Relaxed structures from a DFT study of SiBr3I adsorbed on Si-terminated Mo3Si(110)

They can include metastable forms and reference structures, such as a clean host or a free molecule. Learned potentials proposed many of the starting structures, and made any amorphous part.

A slab (Br3IMo48Si25), relaxed in rev-vdW-DF2 with the first 32 atoms held:
77
Lattice="11.9807 0 0 -3.9936 11.2955 0 0 0 25" pbc="T T F"
Si 5.99 0 6
Si 9.984 1.412 6
Si 1.997 2.824 6
Si 5.99 4.236 6
Si -1.997 5.648 6
Si 1.997 7.06 6
Si 5.99 8.472 6
Si -1.997 9.884 6
Mo 0.499 0.706 6.865
Mo 3.494 0.706 6.865
Mo -0.499 3.53 6.865
Mo 8.486 3.53 6.865
Mo 4.493 6.354 6.865
Mo 7.488 6.354 6.865
Mo 0.499 9.178 6.865
Mo 3.494 9.178 6.865
Mo 7.987 0.706 7.729
Mo 5.99 2.118 7.729
Mo 3.994 3.53 7.729
Mo 1.997 4.942 7.729
Mo 0 6.354 7.729
Mo -1.997 7.766 7.729
Mo 7.987 9.178 7.729
Mo 5.99 10.589 7.729
Mo 1.498 2.118 8.594
Mo 10.483 2.118 8.594
Mo 6.489 4.942 8.594
Mo 9.485 4.942 8.594
Mo 2.496 7.766 8.594
Mo 5.491 7.766 8.594
Mo -1.498 10.589 8.594
Mo 1.498 10.589 8.594
Si 0.011 0.012 9.432
Si 7.991 2.838 9.438
Si -0.003 4.225 9.437
Si 4.001 5.652 9.448
Si 7.978 7.05 9.432
Si 0.012 8.482 9.439
Si 3.983 9.874 9.434
Si 3.985 1.402 9.451
Mo 9.424 0.619 10.315
Mo 6.536 0.797 10.311
Mo 5.412 3.454 10.317
Mo 2.569 3.605 10.318
Mo 1.463 6.262 10.325
Mo -1.439 6.443 10.314
Mo -2.554 9.095 10.319
Mo 6.551 9.263 10.319
Mo 1.995 0.703 11.166
Mo -0.007 2.109 11.151
Mo 9.982 3.529 11.153
Mo 7.99 4.947 11.151
Mo 5.991 6.361 11.161
Mo 4.003 7.777 11.153
Mo 2.001 9.182 11.155
Mo -0.003 10.587 11.168
Mo 7.545 2.185 12.085
Mo 0.426 4.854 12.067
Mo 8.439 7.7 12.1
Mo -0.465 7.825 12.109
Mo 4.456 10.525 12.108
Mo 7.536 10.656 12.099
Mo 4.429 2.033 12.173
Mo 3.573 5.045 12.202
Si 6.058 0.058 12.668
Si 9.94 1.348 12.685
Si 2.02 2.911 12.661
Si 5.966 4.154 12.651
Si -1.958 5.708 12.688
Si 1.929 7.022 12.683
Si 6.034 8.532 12.693
Si -2.042 9.819 12.695
Br 4.161 1.636 15.119
I 3.586 5.524 15.054
Br 7.028 3.729 16.041
Si 4.807 3.567 16.139
Br 4.174 3.417 18.267

A slab (Br3IMo48Si25), relaxed in rev-vdW-DF2 with the first 32 atoms held:
77
Lattice="11.9807 0 0 -3.9936 11.2955 0 0 0 25" pbc="T T F"
Si 5.99 0 6
Si 9.984 1.412 6
Si 1.997 2.824 6
Si 5.99 4.236 6
Si -1.997 5.648 6
Si 1.997 7.06 6
Si 5.99 8.472 6
Si -1.997 9.884 6
Mo 0.499 0.706 6.865
Mo 3.494 0.706 6.865
Mo -0.499 3.53 6.865
Mo 8.486 3.53 6.865
Mo 4.493 6.354 6.865
Mo 7.488 6.354 6.865
Mo 0.499 9.178 6.865
Mo 3.494 9.178 6.865
Mo 7.987 0.706 7.729
Mo 5.99 2.118 7.729
Mo 3.994 3.53 7.729
Mo 1.997 4.942 7.729
Mo 0 6.354 7.729
Mo -1.997 7.766 7.729
Mo 7.987 9.178 7.729
Mo 5.99 10.589 7.729
Mo 1.498 2.118 8.594
Mo 10.483 2.118 8.594
Mo 6.489 4.942 8.594
Mo 9.485 4.942 8.594
Mo 2.496 7.766 8.594
Mo 5.491 7.766 8.594
Mo -1.498 10.589 8.594
Mo 1.498 10.589 8.594
Si 0.007 0.014 9.432
Si 3.982 1.406 9.437
Si 7.994 2.837 9.437
Si 3.997 5.657 9.449
Si 7.983 7.046 9.435
Si 0.012 8.481 9.436
Si 3.987 9.871 9.433
Si -0.004 4.225 9.453
Mo 9.427 0.622 10.32
Mo 6.553 0.79 10.315
Mo 5.42 3.459 10.317
Mo 2.539 3.629 10.323
Mo 1.451 6.257 10.316
Mo -1.423 6.423 10.311
Mo -2.559 9.092 10.314
Mo 6.549 9.261 10.319
Mo 1.992 0.698 11.152
Mo -0.002 2.116 11.166
Mo 9.982 3.522 11.166
Mo 7.989 4.943 11.153
Mo 5.996 6.363 11.157
Mo 3.998 7.767 11.164
Mo 2.001 9.182 11.152
Mo 0.001 10.591 11.152
Mo 4.442 2.029 12.077
Mo 7.535 2.17 12.107
Mo 8.439 7.711 12.109
Mo -0.452 7.85 12.073
Mo 4.445 10.519 12.098
Mo 7.535 10.655 12.099
Mo 0.433 4.843 12.206
Mo 3.561 5.037 12.185
Si 6.035 0.058 12.689
Si 9.94 1.346 12.696
Si 2.07 2.87 12.663
Si 5.974 4.157 12.67
Si -1.969 5.734 12.664
Si 1.924 7.005 12.652
Si 6.033 8.533 12.694
Si -2.041 9.822 12.685
Br 3.98 5.161 15.007
I 0.112 4.485 15.158
Si 2.071 5.704 16.148
Br 1.735 7.899 16.062
Br 2.326 5.056 18.257

A slab (Br3IMo48Si25), relaxed in rev-vdW-DF2 with the first 32 atoms held:
77
Lattice="11.9807 0 0 -3.9936 11.2955 0 0 0 25" pbc="T T F"
Si 5.99 0 6
Si 9.984 1.412 6
Si 1.997 2.824 6
Si 5.99 4.236 6
Si -1.997 5.648 6
Si 1.997 7.06 6
Si 5.99 8.472 6
Si -1.997 9.884 6
Mo 0.499 0.706 6.865
Mo 3.494 0.706 6.865
Mo -0.499 3.53 6.865
Mo 8.486 3.53 6.865
Mo 4.493 6.354 6.865
Mo 7.488 6.354 6.865
Mo 0.499 9.178 6.865
Mo 3.494 9.178 6.865
Mo 7.987 0.706 7.729
Mo 5.99 2.118 7.729
Mo 3.994 3.53 7.729
Mo 1.997 4.942 7.729
Mo 0 6.354 7.729
Mo -1.997 7.766 7.729
Mo 7.987 9.178 7.729
Mo 5.99 10.589 7.729
Mo 1.498 2.118 8.594
Mo 10.483 2.118 8.594
Mo 6.489 4.942 8.594
Mo 9.485 4.942 8.594
Mo 2.496 7.766 8.594
Mo 5.491 7.766 8.594
Mo -1.498 10.589 8.594
Mo 1.498 10.589 8.594
Si 0.005 0.015 9.436
Si 3.992 1.398 9.437
Si 7.995 2.831 9.449
Si -0.009 4.225 9.432
Si 4.004 5.659 9.437
Si 7.976 7.051 9.435
Si 0.011 8.483 9.432
Si 3.985 9.876 9.452
Mo 9.409 0.629 10.316
Mo 6.568 0.78 10.323
Mo 5.449 3.438 10.318
Mo 2.555 3.618 10.315
Mo 1.438 6.271 10.32
Mo -1.438 6.438 10.319
Mo -2.556 9.089 10.314
Mo 6.531 9.271 10.311
Mo 1.998 0.707 11.152
Mo 0.004 2.124 11.151
Mo 9.984 3.535 11.163
Mo 7.994 4.95 11.157
Mo 5.991 6.356 11.153
Mo 3.988 7.762 11.166
Mo 1.996 9.175 11.166
Mo -0.006 10.583 11.152
Mo 4.426 2.04 12.078
Mo 0.45 4.873 12.098
Mo 3.528 5.004 12.107
Mo 8.451 7.703 12.109
Mo -0.453 7.832 12.099
Mo 7.552 10.662 12.073
Mo 7.557 2.213 12.185
Mo 4.424 10.497 12.206
Si 6.01 0.085 12.664
Si 9.959 1.327 12.651
Si 2.037 2.885 12.688
Si 5.923 4.194 12.671
Si -1.953 5.709 12.694
Si 1.95 6.996 12.696
Si 6.062 8.527 12.665
Si -2.039 9.821 12.685
Br 7.537 2.656 15.01
I 4.2 10.082 15.163
Br 10.864 1.454 16.066
Si 8.683 1.038 16.154
Br 7.989 1.067 18.264

A slab (Br3IMo48Si25), relaxed in rev-vdW-DF2 with the first 32 atoms held:
77
Lattice="11.9807 0 0 -3.9936 11.2955 0 0 0 25" pbc="T T F"
Si 5.99 0 6
Si 9.984 1.412 6
Si 1.997 2.824 6
Si 5.99 4.236 6
Si -1.997 5.648 6
Si 1.997 7.06 6
Si 5.99 8.472 6
Si -1.997 9.884 6
Mo 0.499 0.706 6.865
Mo 3.494 0.706 6.865
Mo -0.499 3.53 6.865
Mo 8.486 3.53 6.865
Mo 4.493 6.354 6.865
Mo 7.488 6.354 6.865
Mo 0.499 9.178 6.865
Mo 3.494 9.178 6.865
Mo 7.987 0.706 7.729
Mo 5.99 2.118 7.729
Mo 3.994 3.53 7.729
Mo 1.997 4.942 7.729
Mo 0 6.354 7.729
Mo -1.997 7.766 7.729
Mo 7.987 9.178 7.729
Mo 5.99 10.589 7.729
Mo 1.498 2.118 8.594
Mo 10.483 2.118 8.594
Mo 6.489 4.942 8.594
Mo 9.485 4.942 8.594
Mo 2.496 7.766 8.594
Mo 5.491 7.766 8.594
Mo -1.498 10.589 8.594
Mo 1.498 10.589 8.594
Si 0.007 0.014 9.439
Si 7.991 2.833 9.449
Si -0.007 4.222 9.435
Si 4.004 5.657 9.436
Si 7.981 7.048 9.432
Si 0.007 8.485 9.433
Si 3.983 9.875 9.436
Si 3.988 1.399 9.451
Mo 9.414 0.635 10.319
Mo 6.541 0.8 10.322
Mo 5.441 3.432 10.314
Mo 2.563 3.605 10.312
Mo 1.434 6.268 10.315
Mo -1.439 6.438 10.32
Mo -2.554 9.095 10.32
Mo 6.552 9.262 10.317
Mo 5.994 6.359 11.147
Mo 1.996 0.703 11.168
Mo 0.002 2.12 11.156
Mo 9.988 3.537 11.16
Mo 7.992 4.943 11.162
Mo 3.993 7.765 11.154
Mo 1.992 9.169 11.151
Mo -0.002 10.588 11.166
Mo 0.45 4.884 12.108
Mo 3.539 5.019 12.082
Mo 8.439 7.697 12.1
Mo -0.452 7.833 12.1
Mo 4.441 10.502 12.079
Mo 7.535 10.644 12.108
Mo 4.442 2.041 12.173
Mo 7.548 2.209 12.188
Si 5.926 4.193 12.644
Si 6.058 0.046 12.663
Si 9.962 1.335 12.675
Si 2.031 2.905 12.671
Si -1.955 5.71 12.694
Si 1.951 6.998 12.685
Si 6.035 8.527 12.69
Si -2.041 9.819 12.695
Br 7.887 2.352 15.03
Br 4.234 1.716 15.162
I 5.492 5.276 16.015
Si 5.937 2.871 16.102
Br 6.133 2.179 18.201

A slab (Br3IMo48Si25), relaxed in rev-vdW-DF2 with the first 32 atoms held:
77
Lattice="11.9807 0 0 -3.9936 11.2955 0 0 0 25" pbc="T T F"
Si 5.99 0 6
Si 9.984 1.412 6
Si 1.997 2.824 6
Si 5.99 4.236 6
Si -1.997 5.648 6
Si 1.997 7.06 6
Si 5.99 8.472 6
Si -1.997 9.884 6
Mo 0.499 0.706 6.865
Mo 3.494 0.706 6.865
Mo -0.499 3.53 6.865
Mo 8.486 3.53 6.865
Mo 4.493 6.354 6.865
Mo 7.488 6.354 6.865
Mo 0.499 9.178 6.865
Mo 3.494 9.178 6.865
Mo 7.987 0.706 7.729
Mo 5.99 2.118 7.729
Mo 3.994 3.53 7.729
Mo 1.997 4.942 7.729
Mo 0 6.354 7.729
Mo -1.997 7.766 7.729
Mo 7.987 9.178 7.729
Mo 5.99 10.589 7.729
Mo 1.498 2.118 8.594
Mo 10.483 2.118 8.594
Mo 6.489 4.942 8.594
Mo 9.485 4.942 8.594
Mo 2.496 7.766 8.594
Mo 5.491 7.766 8.594
Mo -1.498 10.589 8.594
Mo 1.498 10.589 8.594
Si 0.01 0.011 9.433
Si 7.992 2.837 9.436
Si -0.004 4.223 9.437
Si 4 5.654 9.449
Si 7.978 7.05 9.432
Si 0.011 8.482 9.439
Si 3.983 9.873 9.435
Si 3.984 1.402 9.451
Mo 9.425 0.618 10.315
Mo 6.538 0.794 10.312
Mo 5.416 3.45 10.314
Mo 2.567 3.61 10.322
Mo 1.454 6.263 10.319
Mo -1.439 6.441 10.317
Mo -2.555 9.095 10.32
Mo 6.55 9.261 10.32
Mo 7.991 4.947 11.147
Mo 1.996 0.703 11.166
Mo -0.006 2.111 11.152
Mo 9.983 3.529 11.154
Mo 5.99 6.359 11.162
Mo 3.999 7.772 11.16
Mo 1.998 9.18 11.156
Mo -0.003 10.588 11.168
Mo 7.546 2.185 12.083
Mo 0.433 4.863 12.079
Mo 8.438 7.698 12.1
Mo -0.464 7.828 12.108
Mo 4.455 10.524 12.108
Mo 7.536 10.656 12.1
Mo 4.437 2.044 12.173
Mo 3.561 5.029 12.189
Si 5.971 4.161 12.644
Si 6.055 0.059 12.671
Si 9.941 1.348 12.685
Si 2.018 2.903 12.664
Si -1.959 5.708 12.69
Si 1.931 7.013 12.675
Si 6.035 8.532 12.694
Si -2.043 9.82 12.695
Br 3.585 5.395 15.027
Br 4.204 1.74 15.164
I 7.146 4.114 16.01
Si 4.729 3.732 16.099
Br 4.017 3.69 18.2
